Relaxed point defects in NaTa3O8 (Ibam)

Each is one defect in a periodic cell, named by the atoms that it adds and removes. Nearby atoms may have rearranged, and its site needn't be the most stable one. Unless it was free, the lattice is the bulk crystal's, which may come from another functional.

One O vacancy (Na8O63Ta24), relaxed in r2SCAN:
95
Lattice="7.2441 0 -7.0239 14.4882 0 0 14.4882 -10.4116 -14.0478" pbc="T T T"
Na 21.726 -10.402 -19.344
Ta 25.328 -10.388 -19.325
Na 28.936 -10.398 -19.313
O 26.748 -8.936 -18.969
O 33.955 -8.921 -18.966
O 24.469 -9.726 -17.553
O 31.713 -9.726 -17.566
O 21.782 -8.573 -17.599
Ta 23.615 -7.975 -17.617
O 29.026 -8.573 -17.52
Ta 30.859 -7.975 -17.502
O 19.504 -8.936 -16.151
O 26.711 -8.921 -16.153
O 30.324 -6.694 -15.965
Ta 18.084 -10.388 -15.795
Na 21.692 -10.398 -15.806
Na 28.97 -10.402 -15.776
O 16.684 -8.897 -15.513
O 23.898 -8.923 -15.498
O 20.281 -6.667 -15.487
O 27.502 -6.669 -15.485
O 18.886 -9.618 -14.048
O 26.155 -9.639 -14.048
O 21.593 -8.604 -14.048
O 28.873 -8.571 -14.048
Ta 19.802 -7.898 -14.048
Ta 27.061 -7.906 -14.048
Ta 23.44 -7.711 -14.048
Ta 16.138 -7.529 -14.048
O 25.227 -6.999 -14.048
O 17.967 -6.932 -14.048
O 22.542 -5.982 -14.048
O 16.684 -8.897 -12.583
O 23.898 -8.923 -12.597
O 13.014 -6.669 -12.61
O 20.281 -6.667 -12.609
Ta 14.491 -5.214 -12.314
Na 18.152 -5.156 -12.3
Ta 21.737 -5.207 -12.283
Na 25.297 -5.218 -12.287
O 15.836 -6.694 -12.131
O 23.106 -6.662 -11.885
O 20.332 -3.7 -11.947
O 18.137 -7.001 -10.586
O 15.321 -4.462 -10.55
Ta 12.728 -7.655 -10.535
Ta 19.973 -7.655 -10.537
O 10.893 -7.001 -10.486
O 13.631 -5.912 -10.547
O 20.875 -5.912 -10.525
O 22.565 -4.462 -10.521
O 18.04 -3.416 -10.523
O 25.284 -3.416 -10.548
Ta 16.237 -2.744 -10.53
Ta 23.481 -2.744 -10.542
O 15.862 -6.662 -9.187
O 13.088 -3.7 -9.124
O 9.464 -1.537 -9.077
O 20.316 -3.672 -9.039
Na 10.908 -5.156 -8.772
Ta 14.493 -5.207 -8.789
Na 18.053 -5.218 -8.785
Ta 21.735 -5.214 -8.757
O 8.689 -3.822 -8.392
O 15.907 -3.753 -8.441
O 12.288 -1.432 -8.428
O 19.52 -1.437 -8.42
O 13.664 -4.461 -7.024
O 20.978 -4.547 -7.024
O 10.973 -3.381 -7.024
O 18.208 -3.405 -7.024
Ta 20.027 -2.767 -7.024
Ta 12.778 -2.697 -7.024
Ta 9.16 -2.488 -7.024
Ta 16.391 -2.476 -7.024
O 7.336 -1.84 -7.024
O 14.594 -1.791 -7.024
O 10 -0.698 -7.024
O 17.264 -0.715 -7.024
O 8.689 -3.822 -5.655
O 15.907 -3.753 -5.607
O 12.288 -1.432 -5.62
O 19.52 -1.437 -5.628
Ta 18.111 -0.006 -5.273
O 5.828 -3.672 -5.009
O 9.464 -1.537 -4.971
O 16.701 -1.509 -4.957
Ta 5.369 -2.46 -3.534
Ta 12.613 -2.46 -3.489
O 7.172 -1.785 -3.529
O 14.416 -1.785 -3.495
O 4.434 -0.745 -3.51
O 11.678 -0.745 -3.514
O 9.457 -1.509 -2.067
Ta 10.866 -0.006 -1.751
